Relaxed surfaces of Ti6C2N (P42/mnm)

Miller indices refer to the conventional cell with roughly a = 5.0 Å, c = 9.3 Å. A slab's termination, or an adsorbate's site, needn't be the most stable one. Unless it was free, the lattice is the bulk crystal's, which may come from another functional.

A (210) slab (16 C, 8 N and 48 Ti atoms), relaxed in RPBE with the first 36 atoms held:
72
Lattice="9.3672 0 0 0 11.2574 0 0 0 23.0368" pbc="T T F"
Ti 1.55 1.193 6.533
Ti 7.817 1.193 6.533
Ti 4.684 1.15 6.577
N 0 2.437 7.046
C 3.119 2.435 7.044
C 6.248 2.435 7.044
Ti 0 6.334 7.116
Ti 3.144 6.309 7.132
Ti 6.223 6.309 7.132
Ti 0 9.943 7.626
Ti 3.115 9.91 7.621
Ti 6.252 9.91 7.621
Ti 1.529 3.658 7.727
Ti 4.684 3.692 7.699
Ti 7.838 3.658 7.727
C 1.568 0.02 8.098
C 7.799 0.02 8.098
N 4.684 11.199 8.069
C 1.573 5.671 8.287
N 4.684 5.681 8.318
C 7.794 5.671 8.287
Ti 1.537 7.645 9.023
Ti 4.684 7.636 9.021
Ti 7.83 7.645 9.023
Ti 0 1.582 9.233
Ti 3.146 1.579 9.242
Ti 6.221 1.579 9.242
N 0 9.006 9.477
C 3.113 9.006 9.477
C 6.254 9.006 9.477
Ti 0 5.172 9.721
Ti 3.146 5.175 9.713
Ti 6.221 5.175 9.713
Ti 1.537 10.367 9.931
Ti 4.684 10.376 9.934
Ti 7.83 10.367 9.931
C 1.581 1.163 10.642
N 4.684 1.155 10.623
C 7.786 1.163 10.642
Ti 1.544 3.166 11.34
Ti 7.823 3.166 11.34
Ti 4.684 3.14 11.361
Ti 0 8.452 11.534
Ti 3.151 8.455 11.54
Ti 6.216 8.455 11.54
N 0 4.537 11.691
C 3.12 4.532 11.703
C 6.247 4.532 11.703
Ti 0 0.646 11.948
Ti 3.149 0.628 11.962
Ti 6.218 0.628 11.962
Ti 1.536 5.937 12.123
Ti 4.684 5.937 12.133
Ti 7.831 5.937 12.123
N 4.684 7.947 12.912
C 1.573 7.959 12.929
C 7.794 7.959 12.929
Ti 1.531 10.023 13.623
Ti 4.684 10.001 13.629
Ti 7.837 10.023 13.623
Ti 0 4.107 13.693
Ti 3.099 4.141 13.711
Ti 6.269 4.141 13.711
N 0 0.148 14.084
C 3.106 0.14 14.116
C 6.262 0.14 14.116
Ti 0 7.317 14.105
Ti 3.143 7.353 14.094
Ti 6.224 7.353 14.094
Ti 1.536 1.488 14.213
Ti 7.831 1.488 14.213
Ti 4.684 1.491 14.255

A (210) slab (16 C, 8 N and 48 Ti atoms), relaxed in RPBE with the first 36 atoms held:
72
Lattice="9.3672 0 0 0 11.2574 0 0 0 23.0368" pbc="T T F"
Ti 1.536 1.435 6.309
Ti 4.684 1.435 6.272
Ti 7.831 1.435 6.309
C 3.107 0.082 6.445
C 6.26 0.082 6.445
Ti 0 7.284 6.443
N 0 0.087 6.46
Ti 3.142 7.321 6.455
Ti 6.225 7.321 6.455
Ti 0 4.027 6.837
Ti 3.101 4.061 6.826
Ti 6.266 4.061 6.826
Ti 1.531 9.985 6.96
Ti 4.684 9.964 6.965
Ti 7.836 9.985 6.96
C 1.572 7.918 7.622
N 4.684 7.902 7.642
C 7.795 7.918 7.622
Ti 1.533 5.887 8.396
Ti 4.684 5.888 8.389
Ti 7.834 5.887 8.396
Ti 0 0.669 8.564
Ti 3.146 0.672 8.573
Ti 6.221 0.672 8.573
N 0 4.503 8.808
C 3.113 4.503 8.808
C 6.254 4.503 8.808
Ti 3.146 8.334 9.044
Ti 6.221 8.334 9.044
Ti 0 8.337 9.052
Ti 1.537 3.142 9.262
Ti 4.684 3.133 9.265
Ti 7.83 3.142 9.262
C 1.571 1.126 9.934
N 4.684 1.126 9.934
C 7.796 1.126 9.934
Ti 1.544 10.327 10.471
Ti 7.823 10.327 10.471
Ti 4.684 10.354 10.503
Ti 0 5.164 10.832
Ti 3.141 5.154 10.839
Ti 6.226 5.154 10.839
N 0 9.012 10.991
C 3.122 9.011 11.005
C 6.245 9.011 11.005
Ti 4.684 7.638 11.429
Ti 1.537 7.652 11.447
Ti 7.83 7.652 11.447
Ti 0 1.352 11.471
Ti 3.117 1.368 11.468
Ti 6.25 1.368 11.468
N 4.684 5.676 12.216
C 1.574 5.665 12.263
C 7.794 5.665 12.263
C 1.567 11.209 12.393
N 4.684 11.182 12.416
C 7.801 11.209 12.393
Ti 1.528 3.608 12.816
Ti 7.839 3.608 12.816
Ti 0 9.878 12.839
Ti 4.684 3.656 12.865
Ti 3.118 9.867 12.859
Ti 6.25 9.867 12.859
Ti 3.152 6.333 13.377
Ti 6.215 6.333 13.377
Ti 0 6.358 13.399
N 0 2.376 13.515
C 3.116 2.388 13.533
C 6.252 2.388 13.533
Ti 1.548 1.121 14.011
Ti 4.684 1.096 13.98
Ti 7.819 1.121 14.011

A (210) slab with H added as an adsorbate (16 C, 1 H, 8 N and 48 Ti atoms), relaxed in RPBE with the first 36 atoms held:
73
Lattice="9.3672 0 0 0 11.2574 0 0 0 23.0368" pbc="T T F"
Ti 1.55 1.193 6.533
Ti 7.817 1.193 6.533
Ti 4.684 1.15 6.577
N 0 2.437 7.046
C 3.119 2.435 7.044
C 6.248 2.435 7.044
Ti 0 6.334 7.116
Ti 3.144 6.309 7.132
Ti 6.223 6.309 7.132
Ti 0 9.943 7.626
Ti 3.115 9.91 7.621
Ti 6.252 9.91 7.621
Ti 1.529 3.658 7.727
Ti 4.684 3.692 7.699
Ti 7.838 3.658 7.727
C 1.568 0.02 8.098
C 7.799 0.02 8.098
N 4.684 11.199 8.069
C 1.573 5.671 8.287
N 4.684 5.681 8.318
C 7.794 5.671 8.287
Ti 1.537 7.645 9.023
Ti 4.684 7.636 9.021
Ti 7.83 7.645 9.023
Ti 0 1.582 9.233
Ti 3.146 1.579 9.242
Ti 6.221 1.579 9.242
N 0 9.006 9.477
C 3.113 9.006 9.477
C 6.254 9.006 9.477
Ti 0 5.172 9.721
Ti 3.146 5.175 9.713
Ti 6.221 5.175 9.713
Ti 1.537 10.367 9.931
Ti 4.684 10.376 9.934
Ti 7.83 10.367 9.931
C 1.581 1.163 10.64
N 4.684 1.154 10.624
C 7.786 1.163 10.64
Ti 4.684 3.142 11.347
Ti 1.546 3.163 11.332
Ti 7.822 3.163 11.332
Ti 0 8.446 11.535
Ti 3.151 8.455 11.541
Ti 6.216 8.455 11.541
N 0 4.536 11.702
C 3.119 4.533 11.7
C 6.248 4.533 11.7
Ti 0 0.652 11.946
Ti 3.146 0.637 11.968
Ti 6.221 0.637 11.968
Ti 1.536 5.933 12.124
Ti 4.684 5.943 12.126
Ti 7.831 5.933 12.124
C 1.573 7.959 12.934
N 4.684 7.95 12.916
C 7.794 7.959 12.934
Ti 1.538 10.031 13.616
Ti 4.684 10.013 13.637
Ti 7.83 10.031 13.616
Ti 0 4.018 13.693
Ti 3.132 4.126 13.698
Ti 6.235 4.126 13.698
N 0 0.109 14.071
C 3.109 0.149 14.119
C 6.258 0.149 14.119
Ti 0 7.293 14.097
Ti 3.143 7.345 14.091
Ti 6.224 7.345 14.091
Ti 1.5 1.496 14.232
Ti 7.867 1.496 14.232
Ti 4.684 1.506 14.254
H 0 2.597 15.061

A (210) slab with H added as an adsorbate (16 C, 1 H, 8 N and 48 Ti atoms), relaxed in RPBE with the first 36 atoms held:
73
Lattice="9.3672 0 0 0 11.2574 0 0 0 23.0368" pbc="T T F"
Ti 1.536 1.435 6.309
Ti 4.684 1.435 6.272
Ti 7.831 1.435 6.309
C 3.107 0.082 6.445
C 6.26 0.082 6.445
Ti 0 7.284 6.443
N 0 0.087 6.46
Ti 3.142 7.321 6.455
Ti 6.225 7.321 6.455
Ti 0 4.027 6.837
Ti 3.101 4.061 6.826
Ti 6.266 4.061 6.826
Ti 1.531 9.985 6.96
Ti 4.684 9.964 6.965
Ti 7.836 9.985 6.96
C 1.572 7.918 7.622
N 4.684 7.902 7.642
C 7.795 7.918 7.622
Ti 1.533 5.887 8.396
Ti 4.684 5.888 8.389
Ti 7.834 5.887 8.396
Ti 0 0.669 8.564
Ti 3.146 0.672 8.573
Ti 6.221 0.672 8.573
N 0 4.503 8.808
C 3.113 4.503 8.808
C 6.254 4.503 8.808
Ti 3.146 8.334 9.044
Ti 6.221 8.334 9.044
Ti 0 8.337 9.052
Ti 1.537 3.142 9.262
Ti 4.684 3.133 9.265
Ti 7.83 3.142 9.262
C 1.571 1.126 9.934
N 4.684 1.126 9.934
C 7.796 1.126 9.934
Ti 1.536 10.322 10.472
Ti 7.831 10.322 10.472
Ti 4.684 10.355 10.496
Ti 0 5.164 10.835
Ti 3.141 5.152 10.841
Ti 6.227 5.152 10.841
N 0 9.005 11.002
C 3.121 9.013 11.002
C 6.246 9.013 11.002
Ti 4.684 7.637 11.427
Ti 0 1.363 11.454
Ti 3.116 1.371 11.471
Ti 6.251 1.371 11.471
Ti 1.537 7.659 11.459
Ti 7.831 7.659 11.459
N 4.684 5.676 12.216
C 1.574 5.662 12.264
C 7.793 5.662 12.264
C 1.58 11.214 12.372
N 4.684 11.183 12.414
C 7.787 11.214 12.372
Ti 1.537 3.601 12.83
Ti 7.83 3.601 12.83
Ti 3.127 9.862 12.85
Ti 6.24 9.862 12.85
Ti 4.684 3.654 12.875
Ti 0 9.944 12.878
Ti 0 6.339 13.405
Ti 3.152 6.332 13.378
Ti 6.215 6.332 13.378
N 0 2.38 13.493
C 3.126 2.389 13.554
C 6.241 2.389 13.554
Ti 1.512 1.098 14
Ti 4.684 1.093 13.983
Ti 7.855 1.098 14
H 0 11.163 14.653

A (210) slab with H added as an adsorbate (16 C, 1 H, 8 N and 48 Ti atoms), relaxed in RPBE with the first 36 atoms held:
73
Lattice="9.3672 0 0 0 11.2574 0 0 0 23.0368" pbc="T T F"
Ti 1.55 1.193 6.533
Ti 7.817 1.193 6.533
Ti 4.684 1.15 6.577
N 0 2.437 7.046
C 3.119 2.435 7.044
C 6.248 2.435 7.044
Ti 0 6.334 7.116
Ti 3.144 6.309 7.132
Ti 6.223 6.309 7.132
Ti 0 9.943 7.626
Ti 3.115 9.91 7.621
Ti 6.252 9.91 7.621
Ti 1.529 3.658 7.727
Ti 4.684 3.692 7.699
Ti 7.838 3.658 7.727
C 1.568 0.02 8.098
C 7.799 0.02 8.098
N 4.684 11.199 8.069
C 1.573 5.671 8.287
N 4.684 5.681 8.318
C 7.794 5.671 8.287
Ti 1.537 7.645 9.023
Ti 4.684 7.636 9.021
Ti 7.83 7.645 9.023
Ti 0 1.582 9.233
Ti 3.146 1.579 9.242
Ti 6.221 1.579 9.242
N 0 9.006 9.477
C 3.113 9.006 9.477
C 6.254 9.006 9.477
Ti 0 5.172 9.721
Ti 3.146 5.175 9.713
Ti 6.221 5.175 9.713
Ti 1.537 10.367 9.931
Ti 4.684 10.376 9.934
Ti 7.83 10.367 9.931
C 1.582 1.164 10.641
N 4.684 1.154 10.619
C 7.785 1.164 10.641
Ti 4.684 3.141 11.329
Ti 1.547 3.165 11.346
Ti 7.82 3.165 11.346
Ti 0 8.45 11.533
Ti 3.151 8.452 11.541
Ti 6.216 8.452 11.541
N 0 4.537 11.699
C 3.117 4.531 11.706
C 6.25 4.531 11.706
Ti 0 0.644 11.946
Ti 3.149 0.638 11.969
Ti 6.218 0.638 11.969
Ti 1.537 5.939 12.122
Ti 4.684 5.935 12.122
Ti 7.83 5.939 12.122
N 4.684 7.947 12.915
C 1.573 7.96 12.93
C 7.794 7.96 12.93
Ti 1.536 10.023 13.619
Ti 4.684 10.012 13.642
Ti 7.831 10.023 13.619
Ti 0 4.11 13.7
Ti 3.173 4.093 13.713
Ti 6.195 4.093 13.713
N 0 0.14 14.077
C 3.105 0.146 14.124
C 6.262 0.146 14.124
Ti 0 7.319 14.106
Ti 3.143 7.342 14.088
Ti 6.224 7.342 14.088
Ti 1.523 1.488 14.208
Ti 4.684 1.525 14.238
Ti 7.844 1.488 14.208
H 4.684 3.39 14.889

A (210) slab with N added as an adsorbate (16 C, 9 N and 48 Ti atoms), relaxed in RPBE with the first 36 atoms held:
73
Lattice="9.3672 0 0 0 11.2574 0 0 0 23.0368" pbc="T T F"
Ti 1.55 1.193 6.533
Ti 7.817 1.193 6.533
Ti 4.684 1.15 6.577
N 0 2.437 7.046
C 3.119 2.435 7.044
C 6.248 2.435 7.044
Ti 0 6.334 7.116
Ti 3.144 6.309 7.132
Ti 6.223 6.309 7.132
Ti 0 9.943 7.626
Ti 3.115 9.91 7.621
Ti 6.252 9.91 7.621
Ti 1.529 3.658 7.727
Ti 4.684 3.692 7.699
Ti 7.838 3.658 7.727
C 1.568 0.02 8.098
C 7.799 0.02 8.098
N 4.684 11.199 8.069
C 1.573 5.671 8.287
N 4.684 5.681 8.318
C 7.794 5.671 8.287
Ti 1.537 7.645 9.023
Ti 4.684 7.636 9.021
Ti 7.83 7.645 9.023
Ti 0 1.582 9.233
Ti 3.146 1.579 9.242
Ti 6.221 1.579 9.242
N 0 9.006 9.477
C 3.113 9.006 9.477
C 6.254 9.006 9.477
Ti 0 5.172 9.721
Ti 3.146 5.175 9.713
Ti 6.221 5.175 9.713
Ti 1.537 10.367 9.931
Ti 4.684 10.376 9.934
Ti 7.83 10.367 9.931
C 1.581 1.166 10.646
N 4.684 1.156 10.622
C 7.786 1.166 10.646
Ti 4.684 3.14 11.372
Ti 1.554 3.166 11.368
Ti 7.814 3.166 11.368
Ti 0 8.45 11.545
Ti 3.127 8.454 11.538
Ti 6.24 8.454 11.538
N 0 4.531 11.704
C 3.12 4.539 11.692
C 6.247 4.539 11.692
Ti 0 0.643 11.951
Ti 3.15 0.613 11.962
Ti 6.217 0.614 11.962
Ti 4.684 5.972 12.034
Ti 1.533 5.944 12.126
Ti 7.834 5.944 12.126
N 4.683 7.995 12.845
C 1.596 7.943 12.976
C 7.77 7.943 12.976
Ti 1.52 10.018 13.613
Ti 4.684 9.999 13.632
Ti 7.847 10.019 13.613
Ti 0 4.115 13.712
Ti 3.213 4.234 13.734
Ti 6.155 4.234 13.734
N 0 0.146 14.086
C 3.102 0.128 14.12
C 6.265 0.128 14.12
Ti 3.249 7.219 14.085
Ti 6.118 7.219 14.085
Ti 0 7.31 14.12
Ti 1.541 1.476 14.222
Ti 4.684 1.494 14.237
Ti 7.826 1.476 14.222
N 4.684 5.626 14.245

A (210) slab with N added as an adsorbate (16 C, 9 N and 48 Ti atoms), relaxed in RPBE with the first 36 atoms held:
73
Lattice="9.3672 0 0 0 11.2574 0 0 0 23.0368" pbc="T T F"
Ti 1.536 1.435 6.309
Ti 4.684 1.435 6.272
Ti 7.831 1.435 6.309
C 3.107 0.082 6.445
C 6.26 0.082 6.445
Ti 0 7.284 6.443
N 0 0.087 6.46
Ti 3.142 7.321 6.455
Ti 6.225 7.321 6.455
Ti 0 4.027 6.837
Ti 3.101 4.061 6.826
Ti 6.266 4.061 6.826
Ti 1.531 9.985 6.96
Ti 4.684 9.964 6.965
Ti 7.836 9.985 6.96
C 1.572 7.918 7.622
N 4.684 7.902 7.642
C 7.795 7.918 7.622
Ti 1.533 5.887 8.396
Ti 4.684 5.888 8.389
Ti 7.834 5.887 8.396
Ti 0 0.669 8.564
Ti 3.146 0.672 8.573
Ti 6.221 0.672 8.573
N 0 4.503 8.808
C 3.113 4.503 8.808
C 6.254 4.503 8.808
Ti 3.146 8.334 9.044
Ti 6.221 8.334 9.044
Ti 0 8.337 9.052
Ti 1.537 3.142 9.262
Ti 4.684 3.133 9.265
Ti 7.83 3.142 9.262
C 1.571 1.126 9.934
N 4.684 1.126 9.934
C 7.796 1.126 9.934
Ti 1.548 10.329 10.502
Ti 7.819 10.329 10.502
Ti 4.684 10.362 10.498
Ti 0 5.17 10.844
Ti 3.123 5.181 10.842
Ti 6.244 5.181 10.842
N 0 9.021 10.999
C 3.118 9.009 10.978
C 6.25 9.009 10.978
Ti 4.684 7.637 11.349
Ti 1.518 7.636 11.426
Ti 7.849 7.636 11.426
Ti 0 1.346 11.471
Ti 3.11 1.346 11.481
Ti 6.257 1.346 11.481
N 4.684 5.659 12.183
C 1.607 5.692 12.326
C 7.76 5.692 12.326
C 1.586 11.178 12.43
N 4.684 11.154 12.42
C 7.782 11.178 12.43
Ti 1.521 3.614 12.802
Ti 7.847 3.614 12.802
Ti 4.684 3.671 12.857
Ti 3.222 9.7 12.887
Ti 6.145 9.7 12.887
Ti 0 9.868 12.863
Ti 0 6.377 13.418
Ti 3.262 6.542 13.391
Ti 6.105 6.542 13.391
N 0 2.381 13.503
C 3.112 2.407 13.533
C 6.255 2.407 13.533
N 4.684 8.15 13.461
Ti 1.544 1.122 14.008
Ti 4.684 1.112 13.955
Ti 7.823 1.122 14.008

A (210) slab with O added as an adsorbate (16 C, 8 N, 1 O and 48 Ti atoms), relaxed in RPBE with the first 36 atoms held:
73
Lattice="9.3672 0 0 0 11.2574 0 0 0 23.0368" pbc="T T F"
Ti 1.55 1.193 6.533
Ti 7.817 1.193 6.533
Ti 4.684 1.15 6.577
N 0 2.437 7.046
C 3.119 2.435 7.044
C 6.248 2.435 7.044
Ti 0 6.334 7.116
Ti 3.144 6.309 7.132
Ti 6.223 6.309 7.132
Ti 0 9.943 7.626
Ti 3.115 9.91 7.621
Ti 6.252 9.91 7.621
Ti 1.529 3.658 7.727
Ti 4.684 3.692 7.699
Ti 7.838 3.658 7.727
C 1.568 0.02 8.098
C 7.799 0.02 8.098
N 4.684 11.199 8.069
C 1.573 5.671 8.287
N 4.684 5.681 8.318
C 7.794 5.671 8.287
Ti 1.537 7.645 9.023
Ti 4.684 7.636 9.021
Ti 7.83 7.645 9.023
Ti 0 1.582 9.233
Ti 3.146 1.579 9.242
Ti 6.221 1.579 9.242
N 0 9.006 9.477
C 3.113 9.006 9.477
C 6.254 9.006 9.477
Ti 0 5.172 9.721
Ti 3.146 5.175 9.713
Ti 6.221 5.175 9.713
Ti 1.537 10.367 9.931
Ti 4.684 10.376 9.934
Ti 7.83 10.367 9.931
C 1.584 1.165 10.643
N 4.684 1.152 10.615
C 7.783 1.165 10.643
Ti 4.684 3.15 11.279
Ti 1.553 3.164 11.349
Ti 7.814 3.164 11.349
Ti 0 8.452 11.532
Ti 3.149 8.458 11.539
Ti 6.218 8.458 11.539
N 0 4.531 11.707
C 3.122 4.536 11.718
C 6.245 4.536 11.718
Ti 0 0.637 11.939
Ti 3.154 0.628 11.97
Ti 6.213 0.628 11.97
Ti 1.542 5.938 12.114
Ti 4.684 5.948 12.106
Ti 7.825 5.938 12.114
C 1.573 7.956 12.925
N 4.684 7.952 12.902
C 7.794 7.956 12.925
Ti 1.528 10.018 13.62
Ti 4.684 10.011 13.628
Ti 7.839 10.018 13.62
Ti 0 4.093 13.71
Ti 3.167 4.156 13.77
Ti 6.2 4.156 13.77
N 0 0.142 14.069
C 3.092 0.141 14.136
C 6.275 0.141 14.136
Ti 0 7.311 14.102
Ti 3.143 7.346 14.084
Ti 6.225 7.346 14.084
Ti 1.506 1.493 14.193
Ti 7.862 1.493 14.193
Ti 4.684 1.497 14.274
O 4.684 3.388 14.767

A (210) slab with O added as an adsorbate (16 C, 8 N, 1 O and 48 Ti atoms), relaxed in RPBE with the first 36 atoms held:
73
Lattice="9.3672 0 0 0 11.2574 0 0 0 23.0368" pbc="T T F"
Ti 1.55 1.193 6.533
Ti 7.817 1.193 6.533
Ti 4.684 1.15 6.577
N 0 2.437 7.046
C 3.119 2.435 7.044
C 6.248 2.435 7.044
Ti 0 6.334 7.116
Ti 3.144 6.309 7.132
Ti 6.223 6.309 7.132
Ti 0 9.943 7.626
Ti 3.115 9.91 7.621
Ti 6.252 9.91 7.621
Ti 1.529 3.658 7.727
Ti 4.684 3.692 7.699
Ti 7.838 3.658 7.727
C 1.568 0.02 8.098
C 7.799 0.02 8.098
N 4.684 11.199 8.069
C 1.573 5.671 8.287
N 4.684 5.681 8.318
C 7.794 5.671 8.287
Ti 1.537 7.645 9.023
Ti 4.684 7.636 9.021
Ti 7.83 7.645 9.023
Ti 0 1.582 9.233
Ti 3.146 1.579 9.242
Ti 6.221 1.579 9.242
N 0 9.006 9.477
C 3.113 9.006 9.477
C 6.254 9.006 9.477
Ti 0 5.172 9.721
Ti 3.146 5.175 9.713
Ti 6.221 5.175 9.713
Ti 1.537 10.367 9.931
Ti 4.684 10.376 9.934
Ti 7.83 10.367 9.931
C 1.585 1.167 10.645
N 4.684 1.152 10.629
C 7.782 1.167 10.645
Ti 4.684 3.147 11.325
Ti 1.534 3.161 11.367
Ti 7.833 3.162 11.367
Ti 0 8.445 11.531
Ti 3.154 8.454 11.54
Ti 6.213 8.454 11.54
C 3.119 4.527 11.692
C 6.248 4.527 11.692
N 0 4.551 11.708
Ti 0 0.635 11.93
Ti 3.15 0.639 11.97
Ti 6.217 0.639 11.97
Ti 1.543 5.935 12.12
Ti 4.684 5.942 12.123
Ti 7.824 5.935 12.12
N 4.684 7.946 12.915
C 1.573 7.954 12.927
C 7.794 7.954 12.927
Ti 1.557 10.022 13.613
Ti 4.684 10.014 13.637
Ti 7.81 10.022 13.613
Ti 0 4.031 13.738
Ti 3.182 4.137 13.687
Ti 6.186 4.136 13.687
N 0 0.062 14.026
C 3.104 0.144 14.127
C 6.263 0.144 14.127
Ti 0 7.303 14.093
Ti 3.142 7.344 14.09
Ti 6.226 7.344 14.09
Ti 1.435 1.495 14.279
Ti 4.684 1.496 14.265
Ti 7.932 1.495 14.279
O 0 2.679 15.087
